Relaxed structures: monolayer arsenene on AuAl2(111)

The learned potential PET-MAD placed the sheet on the contact. DFT then relaxed the sheet and the contact's outer planes.

The sheet on a slab of the contact (Al54As26Au27), relaxed in r2SCAN+rVV10:
107
Lattice="-3.5594 12.3302 0 -8.8985 -9.2476 0 0 0 26.7225" pbc="T T F"
Al -8.305 -6.85 6.986
Al -5.339 -3.768 6.986
Al -9.492 -2.74 6.986
Al -2.373 -0.685 6.986
Al -6.526 0.342 6.986
Al -10.678 1.37 6.986
Al -3.559 3.425 6.986
Al -7.712 4.453 6.986
Al -4.746 7.535 6.986
Au -5.932 -6.165 7.661
Au -2.966 -3.083 7.661
Au -7.119 -2.055 7.661
Au 0 0 7.661
Au -4.153 1.028 7.661
Au -8.305 2.055 7.661
Au -1.186 4.11 7.661
Au -5.339 5.138 7.661
Au -2.373 8.22 7.661
Al -7.712 -4.453 8.455
Al -4.746 -1.37 8.455
Al -8.899 -0.343 8.455
Al -1.78 1.712 8.455
Al -5.932 2.74 8.455
Al -10.085 3.768 8.455
Al -2.966 5.823 8.455
Al -7.119 6.85 8.455
Al -4.153 9.933 8.455
Al -5.932 -6.165 10.248
Al -2.966 -3.083 10.248
Al -7.119 -2.055 10.248
Al 0 0 10.248
Al -4.153 1.028 10.248
Al -8.305 2.055 10.248
Al -1.186 4.11 10.248
Al -5.339 5.138 10.248
Al -2.373 8.22 10.248
Au -7.712 -4.453 11.102
Au -4.746 -1.37 11.102
Au -8.899 -0.343 11.102
Au -1.78 1.712 11.102
Au -5.932 2.74 11.102
Au -10.085 3.768 11.102
Au -2.966 5.823 11.102
Au -7.119 6.85 11.102
Au -4.153 9.933 11.102
Al -8.305 -6.85 11.86
Al -5.339 -3.768 11.86
Al -9.492 -2.74 11.86
Al -2.373 -0.685 11.86
Al -6.526 0.342 11.86
Al -10.678 1.37 11.86
Al -3.559 3.425 11.86
Al -7.712 4.453 11.86
Al -4.746 7.535 11.86
Al -7.671 -4.446 13.724
Al -4.719 -1.397 13.714
Al -8.906 -0.333 13.726
Al -1.77 1.748 13.714
Al -5.968 2.729 13.714
Al -10.112 3.799 13.724
Al -2.954 5.824 13.726
Al -7.133 6.81 13.724
Al -4.157 9.921 13.726
Au -2.35 -0.666 14.442
Au -6.521 0.312 14.442
Au -3.588 3.435 14.443
Au -8.305 -6.81 14.451
Au -5.304 -3.789 14.45
Au -9.469 -2.742 14.494
Au -10.688 1.39 14.494
Au -7.748 4.432 14.45
Au -4.759 7.516 14.494
Al -4.153 1.027 15.034
Al -8.912 -9.193 15.168
Al -7.065 -2.071 15.168
Al -8.307 2.028 15.206
Al -1.209 4.124 15.206
Al -5.38 5.098 15.168
Al -2.373 8.22 15.175
Al -6.502 9.259 15.205
Al -5.932 -6.165 15.367
As -4.152 1.027 17.526
As -7.689 -5.135 17.579
As -6.114 -2.09 17.621
As -0.472 0.886 17.622
As -9.507 4.126 17.579
As -5.871 4.285 17.622
As -7.721 7.169 17.58
As -2.387 -2.24 17.67
As -7.864 1.133 17.673
As -2.205 4.19 17.673
As -9.599 -2 17.949
As -11.265 0.904 17.948
As -4.048 7.258 17.948
As -4.211 -1.07 18.815
As -2.307 2.024 18.815
As -5.937 2.127 18.816
As -7.708 -7.159 18.994
As -5.905 -4.131 18.994
As -7.745 5.122 18.995
As -7.706 -0.926 19.096
As -4.067 5.084 19.096
As -4.242 11.254 19.095
As -9.405 -4.116 19.201
As -9.532 2.13 19.2
As -5.98 8.146 19.197
As -2.373 8.22 19.494

The sheet on a slab of the contact (Al72As26Au36), relaxed in r2SCAN+rVV10:
134
Lattice="-3.5594 12.3302 0 -8.8985 -9.2476 0 0 0 30.1773" pbc="T T F"
Al -7.712 -4.453 6.976
Al -4.746 -1.37 6.976
Al -8.899 -0.343 6.976
Al -1.78 1.712 6.976
Al -5.932 2.74 6.976
Al -10.085 3.768 6.976
Al -2.966 5.823 6.976
Al -7.119 6.85 6.976
Al -4.153 9.933 6.976
Au -8.305 -6.85 7.645
Au -5.339 -3.768 7.645
Au -9.492 -2.74 7.645
Au -2.373 -0.685 7.645
Au -6.526 0.342 7.645
Au -10.678 1.37 7.645
Au -3.559 3.425 7.645
Au -7.712 4.453 7.645
Au -4.746 7.535 7.645
Al -5.932 -6.165 8.463
Al -2.966 -3.083 8.463
Al -7.119 -2.055 8.463
Al 0 0 8.463
Al -4.153 1.028 8.463
Al -8.305 2.055 8.463
Al -1.186 4.11 8.463
Al -5.339 5.138 8.463
Al -2.373 8.22 8.463
Al -8.305 -6.85 10.236
Al -5.339 -3.768 10.236
Al -9.492 -2.74 10.236
Al -2.373 -0.685 10.236
Al -6.526 0.342 10.236
Al -10.678 1.37 10.236
Al -3.559 3.425 10.236
Al -7.712 4.453 10.236
Al -4.746 7.535 10.236
Au -5.932 -6.165 11.088
Au -2.966 -3.083 11.088
Au -7.119 -2.055 11.088
Au 0 0 11.088
Au -4.153 1.028 11.088
Au -8.305 2.055 11.088
Au -1.186 4.11 11.088
Au -5.339 5.138 11.088
Au -2.373 8.22 11.088
Al -7.712 -4.453 11.911
Al -4.746 -1.37 11.911
Al -8.899 -0.343 11.911
Al -1.78 1.712 11.911
Al -5.932 2.74 11.911
Al -10.085 3.768 11.911
Al -2.966 5.823 11.911
Al -7.119 6.85 11.911
Al -4.153 9.933 11.911
Al -5.932 -6.165 13.686
Al -2.966 -3.083 13.686
Al -7.119 -2.055 13.686
Al 0 0 13.686
Al -4.153 1.028 13.686
Al -8.305 2.055 13.686
Al -1.186 4.11 13.686
Al -5.339 5.138 13.686
Al -2.373 8.22 13.686
Au -7.712 -4.453 14.528
Au -4.746 -1.37 14.528
Au -8.899 -0.343 14.528
Au -1.78 1.712 14.528
Au -5.932 2.74 14.528
Au -10.085 3.768 14.528
Au -2.966 5.823 14.528
Au -7.119 6.85 14.528
Au -4.153 9.933 14.528
Al -8.305 -6.85 15.331
Al -5.339 -3.768 15.331
Al -9.492 -2.74 15.331
Al -2.373 -0.685 15.331
Al -6.526 0.342 15.331
Al -10.678 1.37 15.331
Al -3.559 3.425 15.331
Al -7.712 4.453 15.331
Al -4.746 7.535 15.331
Al -7.679 -4.441 17.158
Al -4.722 -1.393 17.151
Al -8.901 -0.333 17.157
Al -1.773 1.744 17.151
Al -5.964 2.73 17.151
Al -10.112 3.79 17.158
Al -2.957 5.818 17.157
Al -7.125 6.815 17.158
Al -4.161 9.925 17.157
Au -8.31 -6.811 17.908
Au -5.303 -3.784 17.908
Au -9.469 -2.739 17.945
Au -2.352 -0.669 17.899
Au -6.522 0.315 17.899
Au -10.692 1.389 17.945
Au -3.585 3.434 17.899
Au -7.745 4.429 17.908
Au -4.756 7.513 17.945
Al -4.153 1.027 18.499
Al -7.07 -2.067 18.636
Al -0.015 0.048 18.636
Al -5.375 5.1 18.637
Al -2.373 8.22 18.589
Al -8.316 2.024 18.67
Al -1.209 4.133 18.67
Al -6.495 9.254 18.67
Al -5.933 -6.165 18.766
As -4.154 1.025 20.984
As -7.706 -5.12 21.083
As -6.121 -2.097 21.1
As -0.466 0.882 21.099
As -9.515 4.102 21.084
As -5.873 4.289 21.1
As -7.699 7.172 21.083
As -2.375 -2.236 21.159
As -7.866 1.114 21.159
As -2.219 4.195 21.16
As -9.626 -2.004 21.506
As -11.253 0.881 21.505
As -4.04 7.277 21.506
As -4.216 -1.07 22.282
As -2.308 2.017 22.282
As -5.936 2.126 22.282
As -7.707 -7.156 22.485
As -5.902 -4.139 22.485
As -7.751 5.119 22.485
As -7.702 -0.939 22.597
As -4.08 5.078 22.598
As -4.239 11.263 22.596
As -9.397 -4.14 22.706
As -9.518 2.148 22.705
As -6.005 8.147 22.705
As -2.374 8.217 23.084
